Relaxed structures from a DFT study of these cases:
- Mo in place of one Ti atom 1.3 Å below the Al-terminated Al3Ti(110) surface
- Mo in place of one Ti atom 4.0 Å below the Al-terminated Al3Ti(110) surface

They can include metastable forms, forms that only their symmetry keeps from distorting, and reference structures, such as a clean host or a free molecule. Many lattices were held, and may come from another functional. Learned potentials proposed many of the starting structures, and made any amorphous part.

A slab (42 Al, 1 Mo and 11 Ti atoms), relaxed in rev-vdW-DF2 with the first 18 atoms held:
54
Lattice="9.1961 0 0 -4.0263 7.6053 0 0 0 24.3" pbc="T T F"
Al 4.598 0 5.5
Al 6.992 1.268 5.5
Al 0.191 2.535 5.5
Al 2.585 3.803 5.5
Al 4.979 5.07 5.5
Al -1.823 6.338 5.5
Ti 0 0 6.854
Al 2.394 1.268 6.854
Ti 4.789 2.535 6.854
Al -2.013 3.803 6.854
Ti 0.381 5.07 6.854
Al 2.776 6.338 6.854
Al 4.598 0 8.209
Al 6.992 1.268 8.209
Al 0.191 2.535 8.209
Al 2.585 3.803 8.209
Al 4.979 5.07 8.209
Al -1.823 6.338 8.209
Al 0.001 0 9.567
Ti 2.396 1.269 9.634
Al 4.789 2.534 9.569
Ti 7.18 3.801 9.634
Al 0.38 5.069 9.566
Ti 2.775 6.338 9.631
Al 4.598 0 10.934
Al 6.992 1.267 10.935
Al 0.191 2.535 10.933
Al 2.585 3.803 10.935
Al 4.979 5.07 10.935
Al -1.822 6.337 10.933
Ti 0.003 0.002 12.271
Al 2.393 1.266 12.325
Ti 4.788 2.535 12.278
Al -2.012 3.803 12.325
Ti 0.378 5.068 12.271
Al 2.776 6.336 12.308
Al 4.599 0.013 13.622
Al 6.98 1.273 13.622
Al 0.19 2.535 13.638
Al 2.596 3.796 13.623
Al 4.978 5.056 13.622
Al -1.823 6.338 13.638
Mo 2.775 6.337 14.938
Ti 2.395 1.268 15.058
Ti 7.18 3.801 15.058
Al 0.388 5.074 15.136
Al 5.161 7.601 15.136
Al 4.787 2.535 15.263
Al 6.99 1.227 16.255
Al 0.189 2.535 16.283
Al 2.584 3.842 16.255
Al 4.944 5.091 16.255
Al -1.824 6.337 16.284
Al 0.604 7.584 16.255

A slab (42 Al, 1 Mo and 11 Ti atoms), relaxed in rev-vdW-DF2 with the first 18 atoms held:
54
Lattice="9.1961 0 0 -4.0263 7.6053 0 0 0 24.3" pbc="T T F"
Al 4.598 0 5.5
Al 6.992 1.268 5.5
Al 0.191 2.535 5.5
Al 2.585 3.803 5.5
Al 4.979 5.07 5.5
Al -1.823 6.338 5.5
Ti 0 0 6.854
Al 2.394 1.268 6.854
Ti 4.789 2.535 6.854
Al -2.013 3.803 6.854
Ti 0.381 5.07 6.854
Al 2.776 6.338 6.854
Al 4.598 0 8.209
Al 6.992 1.268 8.209
Al 0.191 2.535 8.209
Al 2.585 3.803 8.209
Al 4.979 5.07 8.209
Al -1.823 6.338 8.209
Al 9.195 -0.001 9.561
Ti 2.385 1.263 9.62
Al 4.789 2.534 9.572
Ti -2.005 3.807 9.62
Al 0.382 5.071 9.561
Ti 2.775 6.338 9.627
Al 4.605 0.001 10.935
Al 6.988 1.262 10.935
Al 0.19 2.535 10.931
Al 2.589 3.808 10.935
Al 4.972 5.069 10.935
Al -1.823 6.337 10.931
Mo 4.789 2.535 12.242
Ti 0.006 0.003 12.263
Al 2.408 1.274 12.304
Al 7.169 3.795 12.304
Ti 0.375 5.067 12.263
Al 2.776 6.337 12.316
Al 4.602 0.005 13.625
Al 6.986 1.267 13.625
Al 0.191 2.535 13.624
Al 2.591 3.803 13.625
Al 4.975 5.065 13.625
Al -1.822 6.338 13.624
Ti 2.385 1.263 15.015
Ti -2.005 3.807 15.015
Ti 2.775 6.338 15.028
Al 4.788 2.535 15.101
Al 0.386 5.073 15.183
Al 5.164 7.602 15.183
Al 4.594 0.017 16.267
Al 6.98 1.28 16.267
Al 0.19 2.535 16.274
Al 2.597 3.79 16.267
Al 4.982 5.053 16.267
Al -1.823 6.338 16.274
